Relaxed surfaces of FeAs (Pnma)

Miller indices refer to the conventional cell with roughly a = 5.5 Å, b = 3.4 Å, c = 6.1 Å. A slab's termination, or an adsorbate's site, needn't be the most stable one. Unless it was free, the lattice is the bulk crystal's, which may come from another functional.

A (101) slab with H added as an adsorbate (24 As, 24 Fe and 1 H atoms, net moment 0.5 μB), relaxed in r2SCAN with the first 24 atoms held:
49
Lattice="6.6711 0 0 0 8.2162 0 0 0 25.3295" pbc="T T F"
As 0.834 7.345 5.779
As 4.169 7.345 5.779
As 0.834 2.644 6.222
As 4.169 2.644 6.222
Fe 2.502 0.778 6.473
Fe 5.837 0.778 6.473
Fe 0.834 5.008 6.605
Fe 4.169 5.008 6.605
Fe 2.502 3.137 8.053
Fe 5.837 3.137 8.053
As 2.502 5.54 8.222
As 5.837 5.54 8.222
Fe 0.834 7.335 8.164
Fe 4.169 7.335 8.164
As 2.502 0.766 8.838
As 5.837 0.766 8.838
As 0.834 2.969 9.884
As 4.169 2.969 9.884
As 0.834 6.393 10.527
As 4.169 6.393 10.527
Fe 0.834 0.547 10.596
Fe 4.169 0.547 10.596
Fe 2.502 4.608 10.57
Fe 5.837 4.608 10.57
Fe 0.834 2.842 12.247
Fe 2.503 6.899 12.24
Fe 5.836 6.899 12.24
As 2.51 1.051 12.3
As 5.828 1.051 12.3
Fe 4.169 2.838 12.279
As 2.506 4.486 12.941
As 5.833 4.486 12.941
As 0.834 6.702 14.01
As 4.169 6.693 14.006
As 0.834 1.888 14.503
Fe 2.509 0.135 14.657
Fe 5.829 0.135 14.657
As 4.169 1.925 14.689
Fe 0.834 4.317 14.722
Fe 4.169 4.289 14.796
Fe 2.347 2.41 16.275
Fe 5.992 2.41 16.275
Fe 0.834 6.643 16.41
Fe 4.169 6.633 16.396
As 2.494 4.764 16.563
As 5.844 4.764 16.563
H 0.834 2.346 17.044
As 2.513 0.074 17.052
As 5.826 0.074 17.052

A (101) slab with CO added as an adsorbate (24 As, 1 C, 24 Fe and 1 O atoms, net moment 0.7 μB), relaxed in r2SCAN with the first 24 atoms held:
50
Lattice="6.6711 0 0 0 8.2162 0 0 0 25.3295" pbc="T T F"
As 0.834 7.345 5.779
As 4.169 7.345 5.779
As 0.834 2.644 6.222
As 4.169 2.644 6.222
Fe 2.502 0.778 6.473
Fe 5.837 0.778 6.473
Fe 0.834 5.008 6.605
Fe 4.169 5.008 6.605
Fe 2.502 3.137 8.053
Fe 5.837 3.137 8.053
As 2.502 5.54 8.222
As 5.837 5.54 8.222
Fe 0.834 7.335 8.164
Fe 4.169 7.335 8.164
As 2.502 0.766 8.838
As 5.837 0.766 8.838
As 0.834 2.969 9.884
As 4.169 2.969 9.884
As 0.834 6.393 10.527
As 4.169 6.393 10.527
Fe 0.834 0.547 10.596
Fe 4.169 0.547 10.596
Fe 2.502 4.608 10.57
Fe 5.837 4.608 10.57
Fe 0.834 2.839 12.237
Fe 2.504 6.904 12.234
Fe 5.834 6.904 12.234
As 2.517 1.055 12.313
As 5.822 1.055 12.313
Fe 4.169 2.835 12.285
As 2.507 4.481 12.936
As 5.832 4.481 12.936
As 0.834 6.695 13.997
As 4.169 6.699 13.992
As 0.834 1.879 14.48
Fe 2.507 0.131 14.668
Fe 5.832 0.131 14.668
Fe 0.834 4.314 14.704
As 4.169 1.91 14.793
Fe 4.169 4.271 14.791
Fe 2.185 2.397 16.34
Fe 6.154 2.397 16.34
Fe 0.834 6.627 16.372
Fe 4.169 6.621 16.367
As 2.499 4.76 16.535
As 5.84 4.76 16.535
As 2.493 0.029 17.051
As 5.846 0.029 17.051
C 0.834 2.481 17.757
O 0.834 2.593 18.92

A (101) slab with CO added as an adsorbate (24 As, 1 C, 24 Fe and 1 O atoms, net moment 0.4 μB), relaxed in r2SCAN with the first 24 atoms held:
50
Lattice="6.6711 0 0 0 8.2162 0 0 0 25.3295" pbc="T T F"
As 0.834 7.345 5.779
As 4.169 7.345 5.779
As 0.834 2.644 6.222
As 4.169 2.644 6.222
Fe 2.502 0.778 6.473
Fe 5.837 0.778 6.473
Fe 0.834 5.008 6.605
Fe 4.169 5.008 6.605
Fe 2.502 3.137 8.053
Fe 5.837 3.137 8.053
As 2.502 5.54 8.222
As 5.837 5.54 8.222
Fe 0.834 7.335 8.164
Fe 4.169 7.335 8.164
As 2.502 0.766 8.838
As 5.837 0.766 8.838
As 0.834 2.969 9.884
As 4.169 2.969 9.884
As 0.834 6.393 10.527
As 4.169 6.393 10.527
Fe 0.834 0.547 10.596
Fe 4.169 0.547 10.596
Fe 2.502 4.608 10.57
Fe 5.837 4.608 10.57
Fe 2.5 6.899 12.238
Fe 5.838 6.903 12.231
As 2.511 1.051 12.305
As 5.83 1.054 12.308
Fe 0.835 2.831 12.257
Fe 4.168 2.838 12.273
As 2.502 4.482 12.935
As 5.84 4.482 12.936
As 0.823 6.695 14.008
As 4.174 6.685 13.99
Fe 5.827 0.133 14.649
As 0.836 1.897 14.553
Fe 2.514 0.125 14.655
As 4.194 1.916 14.694
Fe 0.831 4.306 14.713
Fe 4.19 4.275 14.768
Fe 2.379 2.386 16.269
Fe 6.035 2.383 16.344
Fe 0.801 6.626 16.399
Fe 4.124 6.604 16.371
As 2.497 4.745 16.526
As 5.833 4.759 16.507
As 2.499 0.038 17.046
As 5.788 0.044 17.025
C 0.319 2.491 17.841
O 0.791 2.567 18.894

A (101) slab with H added as an adsorbate (24 As, 24 Fe and 1 H atoms, net moment 0.2 μB), relaxed in r2SCAN with the first 24 atoms held:
49
Lattice="6.6711 0 0 0 8.2162 0 0 0 25.3295" pbc="T T F"
As 0.834 7.345 5.779
As 4.169 7.345 5.779
As 0.834 2.644 6.222
As 4.169 2.644 6.222
Fe 2.502 0.778 6.473
Fe 5.837 0.778 6.473
Fe 0.834 5.008 6.605
Fe 4.169 5.008 6.605
Fe 2.502 3.137 8.053
Fe 5.837 3.137 8.053
As 2.502 5.54 8.222
As 5.837 5.54 8.222
Fe 0.834 7.335 8.164
Fe 4.169 7.335 8.164
As 2.502 0.766 8.838
As 5.837 0.766 8.838
As 0.834 2.969 9.884
As 4.169 2.969 9.884
As 0.834 6.393 10.527
As 4.169 6.393 10.527
Fe 0.834 0.547 10.596
Fe 4.169 0.547 10.596
Fe 2.502 4.608 10.57
Fe 5.837 4.608 10.57
Fe 0.834 2.837 12.236
Fe 2.506 6.9 12.232
Fe 5.833 6.9 12.232
As 2.521 1.052 12.313
As 5.819 1.051 12.311
Fe 4.17 2.831 12.284
As 2.508 4.477 12.939
As 5.831 4.477 12.94
As 0.834 6.69 13.988
As 4.169 6.688 13.989
As 0.834 1.869 14.447
Fe 2.516 0.123 14.677
Fe 5.822 0.123 14.677
Fe 0.834 4.319 14.71
As 4.169 1.912 14.806
Fe 4.171 4.268 14.792
Fe 2.13 2.381 16.335
Fe 6.212 2.383 16.336
Fe 0.832 6.642 16.343
Fe 4.169 6.623 16.338
As 2.495 4.771 16.552
As 5.845 4.772 16.556
As 2.485 0.027 17.074
As 5.853 0.029 17.073
H 0.835 2.33 17.399

A (101) slab (24 As and 24 Fe atoms, net moment 0.7 μB), relaxed in r2SCAN with the first 24 atoms held:
48
Lattice="6.6711 0 0 0 8.2162 0 0 0 25.3295" pbc="T T F"
As 0.834 7.345 5.779
As 4.169 7.345 5.779
As 0.834 2.644 6.222
As 4.169 2.644 6.222
Fe 2.502 0.778 6.473
Fe 5.837 0.778 6.473
Fe 0.834 5.008 6.605
Fe 4.169 5.008 6.605
Fe 2.502 3.137 8.053
Fe 5.837 3.137 8.053
As 2.502 5.54 8.222
As 5.837 5.54 8.222
Fe 0.834 7.335 8.164
Fe 4.169 7.335 8.164
As 2.502 0.766 8.838
As 5.837 0.766 8.838
As 0.834 2.969 9.884
As 4.169 2.969 9.884
As 0.834 6.393 10.527
As 4.169 6.393 10.527
Fe 0.834 0.547 10.596
Fe 4.169 0.547 10.596
Fe 2.502 4.608 10.57
Fe 5.837 4.608 10.57
Fe 0.834 2.84 12.244
Fe 2.504 6.901 12.234
Fe 5.835 6.901 12.235
As 2.516 1.053 12.304
As 5.823 1.053 12.303
Fe 4.17 2.832 12.274
As 2.503 4.482 12.943
As 5.836 4.481 12.945
As 0.835 6.675 13.994
As 4.169 6.679 13.995
As 0.833 1.885 14.487
Fe 2.522 0.113 14.681
Fe 5.817 0.115 14.68
As 4.169 1.936 14.709
Fe 0.837 4.31 14.742
Fe 4.167 4.298 14.77
Fe 2.268 2.375 16.275
Fe 6.07 2.374 16.277
Fe 0.836 6.623 16.354
Fe 4.169 6.632 16.366
As 2.501 4.752 16.588
As 5.839 4.753 16.584
As 2.487 0.047 17.09
As 5.854 0.043 17.089
